Relaxed point defects in ThRhIn (P-62m)

Each is one defect in a periodic cell, named by the atoms that it adds and removes. Nearby atoms may have rearranged, and its site needn't be the most stable one. Unless it was free, the lattice is the bulk crystal's, which may come from another functional.

One Th vacancy (In18Rh18Th17), relaxed in r2SCAN:
53
Lattice="7.6403 0 -8.0434 -3.8201 6.6167 -8.0434 3.8201 6.6167 8.0434" pbc="T T T"
In 1.957 6.617 -14.089
Rh 3.847 6.617 -12.054
In 4.692 5.047 -9.911
In 4.692 8.186 -9.911
In 1.729 6.617 -9.815
Th 6.089 2.694 -8.09
Th 6.089 10.539 -8.09
Th 2.182 3.802 -8.026
Th 7.077 6.617 -7.994
Th 2.182 9.432 -8.026
Rh 3.655 6.617 -7.837
In 1.439 6.617 -6.292
In -2.78 5.094 -6.178
In -2.78 8.139 -6.178
Rh 3.81 2.168 -6.055
In 4.805 4.896 -6.089
In 4.805 8.337 -6.089
Rh 3.81 11.065 -6.055
Rh 7.71 4.399 -6.034
Rh 7.71 8.835 -6.034
Rh 0.012 4.199 -5.921
Rh 0.012 9.035 -5.921
Rh 3.67 6.617 -4.304
Th 2.229 3.919 -4.087
Th 6.953 6.617 -4.146
Th 2.229 9.315 -4.087
Th 6.108 2.684 -4.017
Th 6.108 10.549 -4.017
Th -0.751 6.617 -3.895
Rh 3.932 2.386 -2.154
Rh 3.932 10.847 -2.154
In 4.758 5.071 -2.145
In 1.984 6.617 -2.068
In 9.423 6.617 -2.097
In 4.758 8.162 -2.145
Rh -0.011 4.447 -1.962
Rh 7.628 4.364 -2.018
Rh -0.011 8.786 -1.962
Rh 7.628 8.869 -2.018
In 1.148 1.62 -1.901
In 1.148 11.613 -1.901
Rh 11.273 6.617 -0.165
Th 2.345 3.922 0.025
Rh 3.839 6.617 -0.006
Th 6.933 6.617 -0.001
Th 2.345 9.311 0.025
In 4.768 5.065 2.11
In 2.029 6.617 2.114
In 4.768 8.169 2.11
Th 7.033 6.617 4.034
Th 2.25 3.823 4.096
Th 2.25 9.41 4.096
Rh 3.87 6.617 4.243
